Relaxed structures from a DFT study of SiH3(NEt2) adsorbed on hydroxylated α-Al2O3(0001), with 15.3 bridging OH per nm²

They can include metastable forms and reference structures, such as a clean host or a free molecule. Learned potentials proposed many of the starting structures, and made any amorphous part.

The free adsorbate (C4H13NSi), relaxed in r2SCAN+rVV10:
19
C4H13NSi
Si -1.169 -0.529 1.847
H -2.577 -0.77 1.403
H -1.216 0.574 2.839
H -0.685 -1.787 2.469
C 1.267 1.803 -0.313
C -0.105 1.263 0.064
N -0.065 -0.091 0.609
C 0.503 -1.118 -0.258
C -0.246 -1.33 -1.57
H 1.187 2.849 -0.613
H 1.704 1.256 -1.149
H 1.953 1.736 0.534
H -0.543 1.911 0.829
H -0.772 1.328 -0.808
H 0.518 -2.054 0.307
H 1.551 -0.878 -0.47
H -0.217 -0.438 -2.198
H 0.205 -2.146 -2.138
H -1.293 -1.578 -1.386

A slab (Al49C4H34NO84Si), relaxed in r2SCAN+rVV10 with the first 35 atoms held:
173
Lattice="12.5758 0 0 -6.2879 10.891 0 0 0 28" pbc="T T F"
Al 0.001 0 5
Al 8.085 1.556 5
Al 3.594 3.112 5
Al -0.897 4.668 5
Al 7.187 6.224 5
Al 2.696 7.78 5
Al -1.796 9.335 5
O 11.002 0.59 5.137
O 1.299 1.069 5.137
O 3.871 1.453 5.137
O 6.511 2.146 5.137
O 9.383 2.625 5.137
O -0.621 3.009 5.137
O 2.019 3.702 5.137
O 4.892 4.181 5.137
O 7.464 4.565 5.137
O -2.472 5.258 5.137
O 0.401 5.737 5.137
O 2.972 6.121 5.137
O 5.612 6.814 5.137
O -4.091 7.293 5.137
O -1.519 7.677 5.137
O 1.121 8.369 5.137
O 3.994 8.848 5.137
O 6.565 9.233 5.137
O -3.37 9.925 5.137
O -0.498 10.404 5.137
O 2.074 10.789 5.137
Al 5.391 1.038 6.002
Al 0.899 2.594 6.002
Al 8.984 4.149 6.002
Al 4.492 5.705 6.002
Al 0.001 7.261 6.002
Al -4.49 8.817 6.002
Al 3.594 10.373 6.002
Al 2.696 0.519 6.281
Al 10.78 2.075 6.281
Al 6.289 3.631 6.281
Al 1.797 5.187 6.281
Al -2.694 6.742 6.281
Al 5.39 8.298 6.281
Al 0.899 9.854 6.28
O 4.276 0.065 7.281
O 6.789 0.559 7.278
O 9.598 0.933 7.279
O -0.216 1.621 7.28
O 2.298 2.115 7.278
O 5.107 2.489 7.279
O 7.868 3.177 7.281
O 10.381 3.671 7.278
O 0.615 4.044 7.279
O 3.377 4.732 7.28
O 5.891 5.227 7.278
O 8.699 5.601 7.279
O -1.116 6.289 7.28
O 1.399 6.783 7.277
O 4.208 7.156 7.279
O 6.97 7.845 7.281
O -3.092 8.339 7.279
O -0.283 8.712 7.279
O 2.479 9.4 7.281
O 4.992 9.894 7.279
O -4.774 10.268 7.28
Al -1.794 9.334 8.15
Al 8.086 1.555 8.151
Al 3.595 3.11 8.151
Al -0.898 4.667 8.152
Al 7.187 6.222 8.151
Al 2.696 7.777 8.152
Al -6.287 10.89 8.151
Al 5.389 1.038 8.611
Al 0.896 2.595 8.611
Al 8.98 4.151 8.611
Al 4.488 5.706 8.612
Al -0.002 7.261 8.611
Al -4.494 8.818 8.611
Al 3.591 10.373 8.611
O 8.36 0.121 9.464
O 11.186 0.478 9.468
O 1.113 0.967 9.468
O 3.871 1.676 9.463
O 6.694 2.034 9.47
O 9.195 2.52 9.465
O -0.625 3.231 9.46
O 2.204 3.586 9.469
O 4.706 4.076 9.466
O 7.462 4.789 9.465
O -2.289 5.144 9.47
O 0.211 5.632 9.461
O 2.969 6.343 9.461
O 5.797 6.702 9.468
O 8.299 7.189 9.467
O -1.52 7.9 9.465
O 1.303 8.258 9.468
O 3.807 8.744 9.466
O 6.565 9.457 9.465
O -3.187 9.813 9.469
O -0.684 10.3 9.466
Al 2.697 0.518 10.382
Al 10.779 2.075 10.382
Al 6.29 3.63 10.388
Al 1.791 5.182 10.39
Al -2.694 6.739 10.385
Al 5.391 8.298 10.388
Al 0.901 9.851 10.386
Al 12.555 0.023 10.723
Al 8.062 1.577 10.722
Al 3.572 3.134 10.721
Al -0.912 4.686 10.725
Al 7.164 6.245 10.722
Al 2.674 7.796 10.722
Al -1.819 9.353 10.72
O 6.94 0.442 11.613
H 4.832 0.595 11.644
O 9.604 1.101 11.568
O -0.422 1.546 11.627
O 2.466 1.993 11.626
H 0.321 2.174 11.643
O 5.113 2.658 11.571
O 7.663 3.098 11.629
O -2.046 3.557 11.61
O 0.623 4.22 11.566
O 3.172 4.655 11.627
O 6.041 5.112 11.613
H 3.923 5.273 11.645
O 8.704 5.768 11.572
O -1.322 6.211 11.628
O 1.547 6.667 11.599
H -0.566 6.823 11.639
O 4.217 7.322 11.563
O 6.765 7.766 11.63
O -2.941 8.222 11.613
O -0.279 8.882 11.576
O 2.273 9.319 11.629
O 5.143 9.781 11.611
O -4.767 10.438 11.569
O -2.214 10.876 11.629
H 8.416 3.712 11.65
H 7.518 8.381 11.651
H 3.028 9.931 11.65
H 7.347 0.155 12.434
H 2.926 1.673 12.406
H -1.641 3.262 12.429
H 6.442 4.824 12.436
H 1.927 6.365 12.429
H -2.53 7.932 12.431
H 5.536 9.488 12.436
H 9.769 1.366 12.472
H 5.272 2.93 12.474
H 0.802 4.469 12.488
H 8.862 6.048 12.473
H 4.378 7.554 12.477
H -0.131 9.185 12.471
H -4.603 10.712 12.471
H 0.416 7.179 13.74
H 1.403 2.608 13.883
H -0.29 2.976 14.063
H 3.036 6.254 14.144
H -0.981 5.163 14.178
C 0.692 3.134 14.524
H 3.496 3.888 14.529
N 0.994 4.572 14.453
C 0.131 6.896 14.755
Si 2.617 5.03 14.87
C -0.148 5.407 14.85
H -0.77 7.45 15.023
H 0.921 7.21 15.443
H 0.425 1.482 15.89
C 0.699 2.539 15.927
H -0.47 5.164 15.873
H 2.785 5.331 16.325
H 1.691 2.61 16.379
H -0.009 3.043 16.587

A slab (Al49C4H34NO84Si), relaxed in r2SCAN+rVV10 with the first 35 atoms held:
173
Lattice="12.5758 0 0 -6.2879 10.891 0 0 0 28" pbc="T T F"
Al 0.001 0 5
Al 8.085 1.556 5
Al 3.594 3.112 5
Al -0.897 4.668 5
Al 7.187 6.224 5
Al 2.696 7.78 5
Al -1.796 9.335 5
O 11.002 0.59 5.137
O 1.299 1.069 5.137
O 3.871 1.453 5.137
O 6.511 2.146 5.137
O 9.383 2.625 5.137
O -0.621 3.009 5.137
O 2.019 3.702 5.137
O 4.892 4.181 5.137
O 7.464 4.565 5.137
O -2.472 5.258 5.137
O 0.401 5.737 5.137
O 2.972 6.121 5.137
O 5.612 6.814 5.137
O -4.091 7.293 5.137
O -1.519 7.677 5.137
O 1.121 8.369 5.137
O 3.994 8.848 5.137
O 6.565 9.233 5.137
O -3.37 9.925 5.137
O -0.498 10.404 5.137
O 2.074 10.789 5.137
Al 5.391 1.038 6.002
Al 0.899 2.594 6.002
Al 8.984 4.149 6.002
Al 4.492 5.705 6.002
Al 0.001 7.261 6.002
Al -4.49 8.817 6.002
Al 3.594 10.373 6.002
Al 2.696 0.519 6.28
Al 10.78 2.075 6.281
Al 6.289 3.631 6.281
Al 1.797 5.187 6.281
Al -2.694 6.742 6.281
Al 5.39 8.298 6.281
Al 0.899 9.854 6.281
O 4.276 0.065 7.28
O 6.789 0.559 7.278
O 9.598 0.933 7.279
O -0.216 1.621 7.28
O 2.298 2.115 7.277
O 5.107 2.489 7.278
O 7.868 3.177 7.281
O 10.381 3.671 7.277
O 0.615 4.044 7.279
O 3.377 4.733 7.28
O 5.89 5.227 7.278
O 8.699 5.601 7.279
O -1.115 6.289 7.28
O 1.399 6.783 7.278
O 4.208 7.156 7.28
O 6.97 7.845 7.281
O -3.092 8.339 7.278
O -0.283 8.712 7.278
O 2.479 9.4 7.281
O 4.992 9.894 7.279
O -4.775 10.268 7.28
Al 3.595 3.11 8.149
Al -1.794 9.334 8.149
Al 8.087 1.555 8.151
Al -0.898 4.666 8.151
Al 7.187 6.222 8.151
Al 2.695 7.777 8.154
Al -6.287 10.89 8.151
Al 5.389 1.038 8.61
Al 0.896 2.595 8.611
Al 8.981 4.151 8.611
Al 4.487 5.707 8.613
Al -0.001 7.261 8.611
Al -4.494 8.818 8.611
Al 3.591 10.372 8.612
O 8.361 0.121 9.464
O 11.186 0.478 9.469
O 1.113 0.967 9.468
O 3.871 1.676 9.461
O 6.695 2.034 9.468
O 9.196 2.521 9.466
O -0.625 3.23 9.461
O 2.204 3.586 9.468
O 4.707 4.077 9.465
O 7.463 4.789 9.465
O -2.289 5.144 9.468
O 0.213 5.63 9.461
O 2.967 6.343 9.465
O 5.796 6.701 9.469
O 8.298 7.189 9.466
O -1.521 7.902 9.461
O 1.304 8.258 9.468
O 3.806 8.743 9.468
O 6.564 9.457 9.465
O -3.187 9.814 9.468
O -0.684 10.3 9.466
Al 2.697 0.518 10.381
Al 10.779 2.075 10.384
Al 6.291 3.63 10.387
Al 1.79 5.182 10.395
Al -2.693 6.74 10.382
Al 5.39 8.298 10.388
Al 0.901 9.852 10.386
Al 12.555 0.022 10.723
Al 8.062 1.577 10.722
Al 3.574 3.133 10.717
Al -0.91 4.684 10.723
Al 7.165 6.245 10.722
Al 2.672 7.795 10.727
Al -1.818 9.354 10.72
O 6.939 0.443 11.611
H 4.834 0.593 11.643
O 9.604 1.102 11.569
O -0.423 1.546 11.627
O 2.469 1.994 11.626
H 0.32 2.174 11.642
O 5.115 2.657 11.566
O 7.664 3.098 11.629
O -2.045 3.559 11.611
O 0.623 4.217 11.57
O 3.173 4.656 11.62
O 6.042 5.111 11.614
H 3.921 5.279 11.636
O 8.707 5.77 11.572
O -1.317 6.217 11.612
O 1.538 6.67 11.604
H -0.557 6.825 11.632
O 4.217 7.321 11.564
O 6.765 7.766 11.63
O -2.943 8.223 11.61
O -0.278 8.88 11.569
O 2.272 9.32 11.63
O 5.143 9.781 11.612
O -4.766 10.439 11.57
O -2.214 10.877 11.628
H 8.418 3.712 11.65
H 7.518 8.381 11.65
H 3.027 9.932 11.651
H 7.339 0.157 12.435
H 2.938 1.672 12.401
H -1.644 3.271 12.435
H 6.447 4.819 12.434
H -2.539 7.936 12.432
H 5.536 9.488 12.437
H 9.768 1.368 12.473
H 5.274 2.923 12.472
H 0.816 4.418 12.5
H 8.86 6.049 12.474
H 1.877 6.381 12.455
H 4.382 7.549 12.478
H -0.113 9.15 12.472
H -4.602 10.713 12.472
H -1.255 5.389 13.749
H 1.421 2.403 13.925
H -0.227 2.904 14.123
H 3.265 5.989 14.103
H 3.695 3.553 14.157
N 1.21 4.388 14.482
C 0.766 2.989 14.574
Si 2.911 4.681 14.707
C -1.111 5.281 14.827
H 0.737 6.359 14.943
H -1.564 4.345 15.16
C 0.361 5.361 15.197
H -1.648 6.092 15.324
H 0.414 1.363 15.948
C 0.743 2.404 15.98
H 3.249 4.798 16.161
H 0.472 5.258 16.288
H 1.735 2.43 16.438
H 0.059 2.948 16.634

A slab (Al49C4H34NO84Si), relaxed in r2SCAN+rVV10 with the first 35 atoms held:
173
Lattice="12.5758 0 0 -6.2879 10.891 0 0 0 28" pbc="T T F"
Al 0.001 0 5
Al 8.085 1.556 5
Al 3.594 3.112 5
Al -0.897 4.668 5
Al 7.187 6.224 5
Al 2.696 7.78 5
Al -1.796 9.335 5
O 11.002 0.59 5.137
O 1.299 1.069 5.137
O 3.871 1.453 5.137
O 6.511 2.146 5.137
O 9.383 2.625 5.137
O -0.621 3.009 5.137
O 2.019 3.702 5.137
O 4.892 4.181 5.137
O 7.464 4.565 5.137
O -2.472 5.258 5.137
O 0.401 5.737 5.137
O 2.972 6.121 5.137
O 5.612 6.814 5.137
O -4.091 7.293 5.137
O -1.519 7.677 5.137
O 1.121 8.369 5.137
O 3.994 8.848 5.137
O 6.565 9.233 5.137
O -3.37 9.925 5.137
O -0.498 10.404 5.137
O 2.074 10.789 5.137
Al 5.391 1.038 6.002
Al 0.899 2.594 6.002
Al 8.984 4.149 6.002
Al 4.492 5.705 6.002
Al 0.001 7.261 6.002
Al -4.49 8.817 6.002
Al 3.594 10.373 6.002
Al 2.696 0.519 6.281
Al 10.78 2.075 6.281
Al 6.289 3.631 6.281
Al 1.797 5.187 6.281
Al -2.694 6.743 6.281
Al 5.39 8.299 6.281
Al 0.899 9.854 6.281
O 4.276 0.065 7.281
O 6.789 0.559 7.279
O 9.598 0.933 7.279
O -0.216 1.621 7.28
O 2.298 2.115 7.279
O 5.107 2.489 7.279
O 7.868 3.177 7.281
O 10.381 3.671 7.277
O 0.615 4.044 7.278
O 3.377 4.733 7.281
O 5.89 5.227 7.278
O 8.699 5.601 7.279
O -1.115 6.289 7.279
O 1.399 6.783 7.277
O 4.208 7.156 7.279
O 6.97 7.845 7.281
O -3.093 8.339 7.278
O -0.283 8.712 7.279
O 2.479 9.4 7.281
O 4.992 9.895 7.279
O -4.774 10.268 7.28
Al -0.897 4.667 8.149
Al 0.002 -0.001 8.152
Al 8.086 1.554 8.151
Al 3.595 3.111 8.151
Al 7.187 6.223 8.15
Al 2.696 7.777 8.152
Al -1.795 9.333 8.151
Al 5.388 1.038 8.611
Al 0.896 2.595 8.611
Al 8.98 4.15 8.611
Al 4.487 5.707 8.613
Al -0.002 7.261 8.612
Al -4.494 8.818 8.612
Al 3.591 10.373 8.612
O 8.36 0.12 9.464
O 11.186 0.478 9.47
O 1.113 0.966 9.468
O 3.87 1.677 9.463
O 6.694 2.034 9.469
O 9.195 2.519 9.464
O -0.625 3.23 9.459
O 2.201 3.588 9.474
O 4.707 4.076 9.465
O 7.463 4.789 9.465
O -2.29 5.145 9.467
O 0.213 5.631 9.463
O 2.969 6.343 9.465
O 5.795 6.702 9.469
O 8.298 7.189 9.466
O -1.522 7.9 9.462
O 1.305 8.257 9.466
O 3.808 8.744 9.467
O 6.564 9.458 9.465
O -3.187 9.813 9.469
O -0.684 10.299 9.467
Al 2.698 0.518 10.383
Al 10.778 2.074 10.382
Al 6.29 3.63 10.386
Al 1.79 5.182 10.401
Al -2.694 6.74 10.385
Al 5.391 8.299 10.389
Al 0.9 9.851 10.386
Al 12.556 0.025 10.724
Al 8.062 1.575 10.723
Al 3.573 3.134 10.721
Al -0.915 4.684 10.716
Al 7.163 6.245 10.72
Al 2.673 7.798 10.722
Al -1.817 9.354 10.723
O 6.937 0.443 11.61
H 4.831 0.594 11.646
O 9.604 1.099 11.568
O -0.422 1.549 11.631
O 2.46 1.995 11.617
H 0.323 2.175 11.648
O 5.114 2.656 11.569
O 7.663 3.097 11.63
O -2.053 3.556 11.598
O 0.613 4.223 11.58
O 3.181 4.659 11.625
O 6.041 5.111 11.611
H 3.933 5.276 11.635
O 8.702 5.772 11.576
O -1.321 6.21 11.62
O 1.55 6.668 11.609
H -0.564 6.82 11.646
O 4.215 7.325 11.569
O 6.765 7.767 11.629
O -2.94 8.222 11.614
H 7.517 8.382 11.649
O -0.275 8.875 11.563
O 2.272 9.32 11.629
O 5.144 9.782 11.613
O -4.766 10.437 11.569
O -2.216 10.877 11.629
H 8.418 3.71 11.652
H 3.025 9.935 11.651
H 7.329 0.152 12.436
H 2.895 1.684 12.415
H -1.66 3.269 12.426
H 6.445 4.824 12.433
H 1.954 6.37 12.428
H -2.533 7.938 12.436
H 5.541 9.491 12.437
H 9.773 1.359 12.473
H 5.285 2.922 12.472
H 0.703 4.501 12.505
H 8.841 6.073 12.474
H 4.373 7.58 12.477
H -0.093 9.099 12.475
H -4.599 10.702 12.473
H -1.781 5.25 13.737
H 1.645 2.805 14.026
H 2.712 4.186 14.023
H -0.581 3.033 14.145
H -0.034 7.135 14.345
N 0.729 4.594 14.534
C 1.906 3.71 14.587
H 2.325 6.6 14.572
C -1.751 4.761 14.713
C -0.517 3.884 14.84
H 9.926 4.152 14.829
Si 0.949 6.246 15.008
H -1.776 5.528 15.492
H -0.483 3.445 15.848
H 3.23 2.668 15.94
C 2.376 3.347 15.991
H 2.69 4.236 16.543
H 0.854 6.491 16.478
H 1.595 2.851 16.569

A slab (Al49C4H34NO84Si), relaxed in r2SCAN+rVV10 with the first 35 atoms held:
173
Lattice="12.5758 0 0 -6.2879 10.891 0 0 0 28" pbc="T T F"
Al 0.001 0 5
Al 8.085 1.556 5
Al 3.594 3.112 5
Al -0.897 4.668 5
Al 7.187 6.224 5
Al 2.696 7.78 5
Al -1.796 9.335 5
O 11.002 0.59 5.137
O 1.299 1.069 5.137
O 3.871 1.453 5.137
O 6.511 2.146 5.137
O 9.383 2.625 5.137
O -0.621 3.009 5.137
O 2.019 3.702 5.137
O 4.892 4.181 5.137
O 7.464 4.565 5.137
O -2.472 5.258 5.137
O 0.401 5.737 5.137
O 2.972 6.121 5.137
O 5.612 6.814 5.137
O -4.091 7.293 5.137
O -1.519 7.677 5.137
O 1.121 8.369 5.137
O 3.994 8.848 5.137
O 6.565 9.233 5.137
O -3.37 9.925 5.137
O -0.498 10.404 5.137
O 2.074 10.789 5.137
Al 5.391 1.038 6.002
Al 0.899 2.594 6.002
Al 8.984 4.149 6.002
Al 4.492 5.705 6.002
Al 0.001 7.261 6.002
Al -4.49 8.817 6.002
Al 3.594 10.373 6.002
Al 2.696 0.519 6.281
Al 10.78 2.075 6.281
Al 6.289 3.631 6.28
Al 1.797 5.187 6.281
Al -2.694 6.743 6.281
Al 5.39 8.299 6.281
Al 0.899 9.854 6.281
O 4.275 0.066 7.281
O 6.789 0.559 7.277
O 9.597 0.932 7.28
O -0.217 1.621 7.281
O 2.297 2.115 7.279
O 5.105 2.489 7.277
O 7.869 3.179 7.278
O 10.383 3.671 7.278
O 0.615 4.045 7.28
O 3.377 4.733 7.281
O 5.891 5.227 7.279
O 8.7 5.601 7.28
O -1.114 6.289 7.281
O 1.399 6.782 7.278
O 4.208 7.156 7.279
O 6.97 7.845 7.282
O -3.092 8.339 7.278
O -0.283 8.711 7.278
O 2.479 9.401 7.281
O 4.992 9.894 7.278
O -4.775 10.268 7.279
Al 8.084 1.556 8.149
Al -1.794 9.334 8.15
Al 3.595 3.11 8.15
Al -0.897 4.667 8.151
Al 7.188 6.222 8.151
Al 2.695 7.778 8.151
Al -6.288 10.889 8.151
Al 5.389 1.036 8.611
Al 0.895 2.594 8.611
Al 8.981 4.149 8.611
Al 4.489 5.706 8.611
Al -0.001 7.263 8.612
Al -4.494 8.817 8.611
Al 3.588 10.373 8.613
O 8.356 0.12 9.466
O 11.184 0.476 9.47
O 1.112 0.965 9.467
O 3.87 1.677 9.464
O 6.694 2.041 9.456
O 9.197 2.52 9.463
O -0.623 3.232 9.465
O 2.203 3.589 9.469
O 4.705 4.077 9.466
O 7.463 4.789 9.464
O -2.289 5.145 9.469
O 0.214 5.632 9.467
O 2.971 6.343 9.464
O 5.797 6.701 9.469
O 8.299 7.189 9.468
O -1.523 7.898 9.463
O 1.306 8.256 9.468
O 3.809 8.743 9.465
O 6.564 9.456 9.465
O -3.188 9.812 9.469
O -0.686 10.295 9.463
Al 2.695 0.518 10.384
Al 10.778 2.072 10.387
Al 6.29 3.627 10.383
Al 1.797 5.185 10.385
Al -2.693 6.741 10.387
Al 5.392 8.297 10.386
Al 0.899 9.853 10.405
Al 12.553 0.021 10.723
Al 8.059 1.567 10.718
Al 3.572 3.133 10.722
Al -0.921 4.686 10.723
Al 7.165 6.242 10.723
Al 2.675 7.8 10.719
Al -1.816 9.354 10.718
O 6.913 0.454 11.578
H 4.833 0.605 11.613
O 9.603 1.098 11.567
O -0.423 1.542 11.63
O 2.45 1.998 11.612
H 0.329 2.159 11.649
O 5.111 2.661 11.574
O 7.664 3.091 11.623
O -2.047 3.554 11.612
H 8.42 3.703 11.645
O 0.621 4.21 11.569
O 3.171 4.654 11.63
O 6.043 5.108 11.612
H 3.925 5.268 11.648
O 8.706 5.768 11.571
O -1.32 6.208 11.63
O 1.553 6.665 11.615
H -0.567 6.824 11.647
O 4.216 7.321 11.568
O 6.766 7.764 11.631
O -2.938 8.225 11.617
O -0.276 8.87 11.563
O 2.27 9.313 11.624
O 5.147 9.776 11.618
O -4.767 10.437 11.571
O -2.211 10.882 11.622
H 7.52 8.377 11.651
H 3.003 9.949 11.664
H 2.859 1.71 12.431
H -1.652 3.267 12.438
H 6.441 4.82 12.438
H 1.966 6.368 12.429
H -2.527 7.932 12.434
H 5.565 9.48 12.43
H 7.086 0.346 12.524
H 9.743 1.399 12.465
H 5.274 2.944 12.474
H 0.786 4.475 12.473
H 8.871 6.038 12.474
H 4.382 7.592 12.47
H -0.084 9.116 12.467
H -4.609 10.715 12.473
H -1.307 10.162 13.741
H 9.058 2.441 14.13
H 2.923 10.79 14.132
H 1.734 9.534 14.163
H 6.695 3.091 14.393
N 7.312 0.56 14.66
H -0.356 9.027 14.743
C 2.072 10.418 14.711
C -0.97 9.931 14.754
Si 7.792 2.213 14.866
H 5.413 1.101 15.313
C 6.062 0.22 15.358
H -1.856 9.708 15.353
H 3.357 9.314 16.042
C 2.533 10.027 16.11
H 8.037 2.578 16.297
H 6.249 0.034 16.425
H 9.171 0.004 16.672
H 1.737 9.551 16.684

The free adsorbate (C4H13NSi), relaxed in r2SCAN+rVV10:
19
C4H13NSi
Si 1.791 0.466 -0.185
H 2.12 0.8 1.234
H 2.12 1.672 -0.984
H 2.655 -0.661 -0.61
C -0.757 2.247 -0.289
C -0.971 0.766 -0.033
N 0.168 -0.052 -0.44
C -0.126 -1.482 -0.488
C -0.333 -2.142 0.872
H -1.656 2.804 -0.021
H -0.531 2.435 -1.339
H 0.063 2.647 0.312
H -1.215 0.619 1.03
H -1.845 0.424 -0.6
H 0.694 -1.98 -1.011
H -1.023 -1.623 -1.105
H -1.176 -1.701 1.407
H -0.535 -3.208 0.755
H 0.557 -2.03 1.495
